Relaxed point defects in TiO (Pm-3m)

Each is one defect in a periodic cell, named by the atoms that it adds and removes. Nearby atoms may have rearranged, and its site needn't be the most stable one. Unless it was free, the lattice is the bulk crystal's, which may come from another functional.

One Ti vacancy (O36Ti35, net moment 1.7 μB), relaxed in r2SCAN:
71
Lattice="4.0583 8.1166 4.0583 4.0583 4.0583 -8.1166 -8.1166 4.0583 4.0583" pbc="T T T"
Ti 2.179 4.046 -6.09
Ti 0.124 6.063 -6.112
O 2.071 4.054 -4.07
Ti -1.973 6.076 -4.075
O 0.057 6.087 -4.08
Ti 2.135 6.093 -4.063
O -2.04 8.103 -4.062
O 2.04 8.13 -4.054
Ti 6.087 10.146 -4.058
O 4.039 10.177 -4.052
O 4.036 6.097 -3.946
O 0.028 4.069 -2.059
Ti 0.008 6.122 -2.063
Ti -1.973 4.04 -2.045
Ti 2.029 4.058 -2.029
O -4.039 8.007 -2.037
Ti -2.136 8.111 -2.028
O -0.055 8.136 -2.031
Ti 1.977 8.142 -2.028
O 4.026 8.141 -2.007
Ti -0.124 10.17 -2.005
Ti 4.047 10.183 -2.044
O -0.051 12.168 -2.022
Ti 2.029 12.175 -2.029
O 4.109 12.182 -2.036
Ti 4.028 6.112 -1.925
O 0.023 2.02 -0.112
Ti -1.876 2.028 -0.011
O -1.985 4.048 -0.007
O 1.987 4.062 0.012
Ti -6.039 6.075 -0.018
O -4.033 6.059 0.013
Ti -2.029 6.087 0
O -0.026 6.115 -0.013
Ti 1.98 6.1 0.018
O -2.074 8.127 0.007
O 2.011 8.129 0.002
Ti -2.183 10.147 0.011
Ti 1.984 10.145 -0.017
O 4.069 10.147 -0.05
O -0.07 10.151 0.005
O -2.075 12.175 0.002
O 2.038 12.165 -0.016
O 0.02 14.173 -0.007
Ti 4.088 10.121 1.925
Ti -6.035 4.033 2.028
O -4.003 4.039 2.031
Ti -1.922 4.064 2.028
Ti 1.879 4.07 2.032
O -0.02 4.168 2.037
Ti -0.029 6.189 2.049
Ti -2.085 8.135 2.045
Ti 2.061 8.121 2.028
O 4.091 8.092 2.007
O -0.013 8.162 2.034
Ti 0 10.146 2.029
O 0.013 12.129 2.024
Ti -2.061 12.171 2.03
Ti 0.029 14.102 2.01
Ti -4.066 6.053 2.063
O -4.086 8.106 2.059
Ti -6.194 6.082 4.063
O -4.115 6.088 4.08
Ti -2.086 6.099 4.075
O -2.038 8.126 4.074
O 2.075 8.116 4.057
O -4.069 10.145 4.108
Ti -1.984 10.146 4.075
O 0.07 10.141 4.053
O -2.011 12.163 4.056
Ti -4.047 10.109 6.102
